Relaxed structures from a DFT study of Al2Me6 adsorbed on α-cristobalite SiO2(101) with 4.9 single silanols per nm²

They can include metastable forms and reference structures, such as a clean host or a free molecule. Learned potentials proposed many of the starting structures, and made any amorphous part.

A slab (Al2C6H34O64Si32), relaxed in r2SCAN+rVV10 with the first 40 atoms held:
138
Lattice="12.8567 0 0 -2.0524 12.6918 0 0 0 32" pbc="T T F"
H 7.08 2.814 5
H 3.353 5.987 5
H -0.375 9.16 5
H 8.755 12.333 5
H 1.73 0.184 5.474
H 10.859 3.357 5.474
H 7.132 6.53 5.474
H 3.405 9.703 5.474
O 5.86 1.102 6.332
O 2.133 4.275 6.332
O 11.262 7.448 6.332
O 7.535 10.621 6.332
Si 6.589 2.542 6.355
Si 2.862 5.715 6.355
Si -0.866 8.888 6.355
Si 8.264 12.061 6.355
Si 2.254 0.294 6.843
O 9.267 0.518 6.773
Si 11.383 3.467 6.843
O 5.539 3.691 6.773
Si 7.656 6.64 6.843
O 1.812 6.864 6.773
Si 3.929 9.813 6.843
O 10.941 10.037 6.773
O 0 2.816 6.898
O 9.129 5.989 6.898
O 5.402 9.162 6.898
O 1.675 12.335 6.898
Si 5.232 0.017 7.345
O 2.383 1.84 7.29
Si 1.505 3.19 7.345
O 11.512 5.013 7.29
Si 10.634 6.363 7.345
O 7.785 8.186 7.29
Si 6.907 9.536 7.345
O 4.058 11.358 7.29
O 7.806 2.577 7.414
O 4.078 5.75 7.414
O 0.351 8.923 7.414
O 9.48 12.096 7.414
Si 5.371 4.89 7.849
Si 1.655 8.067 7.848
Si 10.781 11.236 7.848
Si 9.11 1.718 7.857
O 10.408 2.678 7.863
O 6.679 5.839 7.865
O 2.952 9.026 7.861
O -0.779 12.199 7.864
O 5.274 0.686 8.808
O 1.49 3.839 8.822
O 10.647 6.985 8.833
O 6.897 10.196 8.817
O 5.106 4.303 9.329
O 1.495 7.496 9.349
O 10.612 10.637 9.34
O 8.996 1.129 9.365
Si 4.584 0.471 10.24
O 1.715 11.767 10.215
Si 0.857 3.698 10.291
O 9.152 5.444 10.344
Si 9.989 6.825 10.3
O 5.515 8.551 10.314
Si 6.268 9.983 10.287
O 0.037 2.296 10.373
O 3.572 1.693 10.541
O -0.123 4.928 10.62
O 9.013 8.084 10.572
O 5.254 11.193 10.638
Si 5.659 4.506 10.837
Si 9.408 1.402 10.91
O 7.122 3.848 10.942
Si 1.997 7.774 10.866
Si -1.75 10.893 10.859
O 3.443 7.125 11.143
O -0.282 10.298 11.143
O -1.639 12.485 11.133
O 9.518 2.977 11.218
O 5.806 6.07 11.192
O 2.139 9.353 11.17
O 10.878 0.813 11.3
O 5.731 0.481 11.376
Si 12.442 1.139 11.39
O 2.057 3.706 11.369
Si 8.612 4.312 11.369
O 11.17 6.863 11.405
Si 5.002 7.457 11.404
O 7.471 10.049 11.363
Si 1.268 10.696 11.351
Si 3.343 2.794 11.705
Si 8.782 9.177 11.744
O 8.337 0.635 11.847
Si -0.333 6.057 11.769
O 0.906 7.092 11.839
Si 5.006 12.332 11.77
O 4.644 3.736 11.85
O 10.051 10.187 11.859
O 1.506 11.357 12.821
O 0.017 1.638 12.935
O 8.659 4.907 12.865
O 5.224 8.025 12.902
H 0.987 1.806 13.035
O 2.879 2.017 13.073
O 8.473 8.403 13.126
O -0.463 5.267 13.176
H 6.133 8.067 13.227
H 2.409 11.303 13.167
O 4.622 11.694 13.207
H 3.323 1.191 13.299
H 9.028 4.34 13.556
H 5.292 11.23 13.733
H 10.688 3.667 13.876
H 8.932 8.655 13.938
H 7.194 10.693 13.942
H 9.628 2.228 13.951
H -0.375 5.755 13.996
H 9.23 12.076 14.332
C 10.418 2.785 14.463
H 10.656 9.41 14.54
Al 12.082 1.774 14.718
C 7.028 10.605 15.021
H 1.043 3.538 15.213
H 6.392 9.731 15.197
C 9.664 12.55 15.215
H 10.021 3.12 15.426
H 6.482 11.49 15.369
C 10.177 9.258 15.514
H 9.912 8.196 15.597
H 10.583 12.075 15.557
C 0.709 2.608 15.685
H 1.591 1.967 15.771
H 10.99 0.025 16.019
Al 8.741 10.536 16.03
H 10.972 9.405 16.254
H 0.414 2.865 16.708
C 8.602 10.846 17.963
H 7.888 11.632 18.226
H 9.562 11.121 18.413
H 8.268 9.941 18.482

A slab (Al2C6H34O64Si32), relaxed in r2SCAN+rVV10 with the first 40 atoms held:
138
Lattice="12.8567 0 0 -2.0524 12.6918 0 0 0 32" pbc="T T F"
H 7.08 2.814 5
H 3.353 5.987 5
H -0.375 9.16 5
H 8.755 12.333 5
H 1.73 0.184 5.474
H 10.859 3.357 5.474
H 7.132 6.53 5.474
H 3.405 9.703 5.474
O 5.86 1.102 6.332
O 2.133 4.275 6.332
O 11.262 7.448 6.332
O 7.535 10.621 6.332
Si 6.589 2.542 6.355
Si 2.862 5.715 6.355
Si -0.866 8.888 6.355
Si 8.264 12.061 6.355
Si 2.254 0.294 6.843
O 9.267 0.518 6.773
Si 11.383 3.467 6.843
O 5.539 3.691 6.773
Si 7.656 6.64 6.843
O 1.812 6.864 6.773
Si 3.929 9.813 6.843
O 10.941 10.037 6.773
O 0 2.816 6.898
O 9.129 5.989 6.898
O 5.402 9.162 6.898
O 1.675 12.335 6.898
Si 5.232 0.017 7.345
O 2.383 1.84 7.29
Si 1.505 3.19 7.345
O 11.512 5.013 7.29
Si 10.634 6.363 7.345
O 7.785 8.186 7.29
Si 6.907 9.536 7.345
O 4.058 11.358 7.29
O 7.806 2.577 7.414
O 4.078 5.75 7.414
O 0.351 8.923 7.414
O 9.48 12.096 7.414
Si 9.105 1.719 7.852
O 10.407 2.675 7.865
Si 5.373 4.89 7.851
O 6.68 5.842 7.865
Si 1.651 8.065 7.85
O 2.954 9.021 7.863
Si 10.782 11.239 7.851
O -0.774 12.196 7.864
O 5.264 0.679 8.81
O 1.53 3.848 8.816
O 10.657 6.969 8.841
O 6.916 10.159 8.839
O 5.137 4.306 9.337
O 1.455 7.493 9.345
O 8.928 1.139 9.353
O 10.606 10.67 9.353
Si 4.603 0.409 10.249
O 0.087 2.176 10.213
O 1.801 11.667 10.213
Si 0.867 3.598 10.258
O 9.171 5.365 10.313
Si 10.016 6.747 10.303
O 5.536 8.479 10.307
Si 6.289 9.911 10.304
O 3.555 1.587 10.594
O -0.154 4.791 10.618
O 9.025 7.982 10.625
O 5.263 11.106 10.668
Si 9.407 1.351 10.885
Si 5.652 4.473 10.861
Si 1.96 7.694 10.871
Si -1.748 10.887 10.877
O 7.121 3.825 11.009
O 10.887 0.757 11.137
O 3.426 7.054 11.069
O -0.274 10.281 11.115
O 9.509 2.914 11.273
O 5.795 6.029 11.267
O 2.101 9.258 11.251
O -1.639 12.455 11.252
O 5.777 0.453 11.357
Si 12.436 1.139 11.352
O 2.033 3.598 11.378
Si 8.631 4.268 11.373
O 11.175 6.748 11.428
Si 4.964 7.41 11.393
O 7.471 9.957 11.414
Si 1.277 10.639 11.359
Si 3.335 2.712 11.74
O 8.376 0.548 11.842
O 4.624 3.683 11.834
Si -0.34 5.908 11.787
O 0.905 6.938 11.828
Si 8.802 9.105 11.766
O 10.068 10.111 11.84
Si 5.023 12.276 11.765
O -0.191 1.832 12.817
O 8.77 4.934 12.849
O 1.5 11.342 12.813
O 5.089 8.031 12.886
H 0.733 1.878 13.111
O 2.954 1.985 13.149
O -0.494 5.205 13.234
O 8.511 8.416 13.212
H 2.402 11.298 13.162
O 4.606 11.669 13.212
H 3.3 1.098 13.297
H -0.516 4.244 13.266
H 5.96 8.042 13.299
H 8.935 7.57 13.392
H 8.951 4.324 13.575
H 8.194 12.084 13.553
H 5.153 11.008 13.653
H 10.288 2.712 13.911
H 9.799 12.607 14.049
H 8.738 1.943 14.3
H 6.611 10.023 14.336
H 9.359 10.996 14.297
C 8.932 12.007 14.357
C 9.674 2.316 14.726
H 9.441 3.138 15.413
C 6.473 10.21 15.408
H 5.54 10.758 15.567
Al 10.719 0.947 15.671
H 0.271 1.822 15.793
H 6.345 9.228 15.872
Al 8.056 11.158 16.082
C 12.412 1.426 16.521
H 9.829 9.391 16.601
H 8.359 0.416 16.795
H 0.044 0.583 17.016
C 9.367 0.166 17.132
C 9.4 10.233 17.154
H 12.282 2.206 17.278
H 10.234 10.872 17.456
H 9.737 1.02 17.714
H 7.203 12.103 17.922
H 8.971 9.816 18.071

A slab (Al2C6H34O64Si32), relaxed in r2SCAN+rVV10 with the first 40 atoms held:
138
Lattice="12.8567 0 0 -2.0524 12.6918 0 0 0 32" pbc="T T F"
H 7.08 2.814 5
H 3.353 5.987 5
H -0.375 9.16 5
H 8.755 12.333 5
H 1.73 0.184 5.474
H 10.859 3.357 5.474
H 7.132 6.53 5.474
H 3.405 9.703 5.474
O 5.86 1.102 6.332
O 2.133 4.275 6.332
O 11.262 7.448 6.332
O 7.535 10.621 6.332
Si 6.589 2.542 6.355
Si 2.862 5.715 6.355
Si -0.866 8.888 6.355
Si 8.264 12.061 6.355
Si 2.254 0.294 6.843
O 9.267 0.518 6.773
Si 11.383 3.467 6.843
O 5.539 3.691 6.773
Si 7.656 6.64 6.843
O 1.812 6.864 6.773
Si 3.929 9.813 6.843
O 10.941 10.037 6.773
O 0 2.816 6.898
O 9.129 5.989 6.898
O 5.402 9.162 6.898
O 1.675 12.335 6.898
Si 5.232 0.017 7.345
O 2.383 1.84 7.29
Si 1.505 3.19 7.345
O 11.512 5.013 7.29
Si 10.634 6.363 7.345
O 7.785 8.186 7.29
Si 6.907 9.536 7.345
O 4.058 11.358 7.29
O 7.806 2.577 7.414
O 4.078 5.75 7.414
O 0.351 8.923 7.414
O 9.48 12.096 7.414
Si 10.775 11.235 7.85
Si 9.105 1.72 7.853
O 10.409 2.672 7.866
Si 5.374 4.894 7.854
O 6.683 5.841 7.865
Si 1.65 8.068 7.853
O 2.956 9.02 7.863
O -0.774 12.186 7.865
O 5.282 0.62 8.844
O 1.51 3.813 8.835
O 10.679 6.981 8.833
O 6.978 10.176 8.818
O 10.531 10.646 9.332
O 8.902 1.161 9.359
O 5.133 4.358 9.359
O 1.458 7.534 9.364
O 9.261 5.274 10.232
O 5.565 8.415 10.166
Si 6.319 9.846 10.24
O 1.731 11.645 10.218
Si 4.607 0.345 10.279
O 0.12 2.117 10.278
Si 0.881 3.548 10.299
Si 10.04 6.697 10.283
O 3.623 1.565 10.632
O 8.998 7.888 10.616
O 5.248 11.018 10.566
O -0.139 4.739 10.676
Si 9.397 1.331 10.892
Si 5.647 4.505 10.888
Si 1.943 7.713 10.899
Si 11.044 10.814 10.857
O 7.121 3.864 11.004
O -0.341 10.168 10.998
O 10.868 0.718 11.093
O 3.433 7.122 11.084
Si 8.645 4.276 11.347
Si 4.979 7.457 11.345
Si 1.166 10.623 11.344
O -1.675 12.37 11.258
O 5.766 0.279 11.423
Si 12.418 1.068 11.389
O 9.455 2.875 11.357
O 2.07 3.552 11.393
O 5.772 6.054 11.354
O 11.185 6.705 11.417
O 2.046 9.269 11.356
O 7.448 9.879 11.39
Si 5.072 12.155 11.689
O 8.361 0.477 11.816
Si 3.375 2.686 11.779
Si -0.329 5.881 11.822
O 0.924 6.904 11.837
Si 8.768 9.009 11.762
O 10.027 10.021 11.833
O 4.642 3.69 11.853
O 8.794 5.09 12.745
O 5.165 8.29 12.75
O 1.282 11.452 12.741
O 12.548 1.695 12.873
H 4.954 10.309 12.965
O 4.937 11.28 13.11
H 3.269 1.002 13.232
H 0.568 1.883 13.226
O 3.073 1.947 13.192
H 6.011 8.184 13.21
O 8.429 8.289 13.177
O -0.416 5.269 13.306
H 8.77 7.394 13.296
H 11.788 4.598 13.535
H 8.459 4.664 13.548
H 1.496 11.021 13.575
H 10.204 2.999 13.915
H 6.583 3.771 13.857
H 7.118 1.407 14.451
H 8.748 0.773 14.947
C 6.815 4.019 14.899
C 10.118 3.248 14.977
H 6.886 5.112 14.963
Al 4.916 11.601 15.045
H 10.429 4.293 15.11
H 7.048 10.123 15.068
H 2.394 12.259 15.065
C 7.676 0.783 15.153
H 2.597 10.487 15.155
H 10.855 2.637 15.507
H 5.91 3.76 15.46
H 5.637 9.178 15.55
C 3.002 11.453 15.488
C 6.11 10.164 15.632
Al 8.316 3.044 15.769
H 7.447 1.03 16.197
H 2.829 11.478 16.568
H 6.391 10.271 16.685
C 8.247 2.961 17.727
H 8.929 2.212 18.143
H 7.249 2.744 18.119
H 8.547 3.922 18.16

A slab (Al2C6H34O64Si32), relaxed in r2SCAN+rVV10 with the first 40 atoms held:
138
Lattice="12.8567 0 0 -2.0524 12.6918 0 0 0 32" pbc="T T F"
H 7.08 2.814 5
H 3.353 5.987 5
H -0.375 9.16 5
H 8.755 12.333 5
H 1.73 0.184 5.474
H 10.859 3.357 5.474
H 7.132 6.53 5.474
H 3.405 9.703 5.474
O 5.86 1.102 6.332
O 2.133 4.275 6.332
O 11.262 7.448 6.332
O 7.535 10.621 6.332
Si 6.589 2.542 6.355
Si 2.862 5.715 6.355
Si -0.866 8.888 6.355
Si 8.264 12.061 6.355
Si 2.254 0.294 6.843
O 9.267 0.518 6.773
Si 11.383 3.467 6.843
O 5.539 3.691 6.773
Si 7.656 6.64 6.843
O 1.812 6.864 6.773
Si 3.929 9.813 6.843
O 10.941 10.037 6.773
O 0 2.816 6.898
O 9.129 5.989 6.898
O 5.402 9.162 6.898
O 1.675 12.335 6.898
Si 5.232 0.017 7.345
O 2.383 1.84 7.29
Si 1.505 3.19 7.345
O 11.512 5.013 7.29
Si 10.634 6.363 7.345
O 7.785 8.186 7.29
Si 6.907 9.536 7.345
O 4.058 11.358 7.29
O 7.806 2.577 7.414
O 4.078 5.75 7.414
O 0.351 8.923 7.414
O 9.48 12.096 7.414
Si 9.101 1.718 7.853
O 10.408 2.669 7.865
Si 5.379 4.893 7.852
O 6.681 5.849 7.863
Si 1.651 8.066 7.853
O 2.953 9.021 7.863
Si 10.779 11.238 7.851
O -0.776 12.194 7.865
O 5.25 0.669 8.818
O 1.523 3.794 8.843
O 10.666 6.999 8.826
O 6.939 10.18 8.822
O 8.866 1.153 9.348
O 10.586 10.654 9.346
O 5.194 4.334 9.354
O 1.464 7.502 9.356
O 9.24 5.299 10.23
O 5.466 8.509 10.207
O 1.717 11.71 10.214
Si 4.574 0.428 10.258
O 0.024 2.2 10.316
Si 0.875 3.578 10.303
Si 9.998 6.73 10.264
Si 6.257 9.921 10.254
O 3.569 1.639 10.606
O -0.111 4.821 10.619
O 8.958 7.923 10.594
O 5.237 11.123 10.591
Si 9.358 1.323 10.881
Si 5.669 4.551 10.889
Si 1.939 7.732 10.89
Si 11.045 10.865 10.883
O 10.826 0.68 11.049
O 7.141 3.936 11.127
O 3.406 7.115 11.143
O -0.334 10.268 11.141
O 2.055 9.303 11.248
O 9.495 2.881 11.295
O 5.792 6.117 11.271
O -1.708 12.428 11.266
O 5.737 0.415 11.38
Si 12.349 1.104 11.384
O 2.03 3.577 11.432
Si 8.692 4.279 11.375
O 11.149 6.768 11.4
Si 4.954 7.491 11.368
O 7.413 9.916 11.389
Si 1.211 10.674 11.356
Si 8.734 9.052 11.734
Si 4.993 12.233 11.746
O 8.32 0.535 11.842
Si 3.379 2.744 11.785
O 4.613 3.787 11.834
Si -0.365 5.94 11.758
O 0.88 6.967 11.844
O 9.998 10.06 11.822
O 8.914 4.997 12.826
O 5.181 8.214 12.813
O 1.412 11.379 12.815
O 12.53 1.766 12.856
H 2.323 11.418 13.141
H 3.093 1.082 13.247
O 3.256 2.031 13.23
H 9.804 4.925 13.195
O -0.686 5.233 13.193
H 8.681 7.394 13.237
H 6.07 8.149 13.185
O 8.431 8.324 13.163
O 4.63 11.494 13.15
H 4.908 10.576 13.261
H -0.228 4.41 13.397
H -0.62 8.953 13.445
H -0.147 1.147 13.578
H -0.843 11.954 13.966
H 2.218 9.242 14.084
H 10.251 11.8 14.148
H 10.693 8.673 14.225
H 2.333 7.508 14.34
H -0.959 7.494 14.38
C -1.077 8.587 14.366
C -1.652 11.817 14.688
C 2.162 8.463 14.847
H -1.661 12.674 15.372
H 3.01 8.609 15.524
Al -1.478 10.154 15.724
Al 0.468 8.452 15.818
H 0.983 11.067 16.241
H 8.991 9.496 16.346
H 0.034 6.055 16.586
C 0.352 10.359 16.782
C 9.914 9.649 16.915
C 0.057 7.027 17.091
H 10.097 8.729 17.475
H 1.001 9.835 17.496
H -0.277 10.945 17.467
H -0.905 7.145 17.595
H 9.698 10.431 17.65
H 0.819 6.949 17.872

The free adsorbate (Al2C6H18), relaxed in r2SCAN+rVV10:
26
Al2C6H18
Al -0.561 -2.024 0.47
C -2.209 -2.03 -0.598
H -2.919 -1.257 -0.29
H -2.028 -1.901 -1.669
H -2.732 -2.987 -0.488
C 1.036 -2.9 -0.262
H 1.956 -2.626 0.263
H 1.19 -2.689 -1.325
H 0.947 -3.989 -0.177
C -0.7 -1.786 2.414
H 0.238 -1.461 2.872
H -1.473 -1.069 2.705
H -0.964 -2.734 2.897
Al 0.641 2.29 -0.533
C 2.414 2.936 -0.06
H 2.595 3.972 -0.351
H 3.192 2.322 -0.524
H 2.583 2.863 1.019
C -0.685 3.394 -1.431
H -1.572 2.843 -1.75
H -1.026 4.198 -0.769
H -0.266 3.892 -2.31
C 0.162 0.432 -0.077
H 0.962 -0.042 0.495
H -0.01 -0.101 -1.018
H -0.77 0.457 0.497
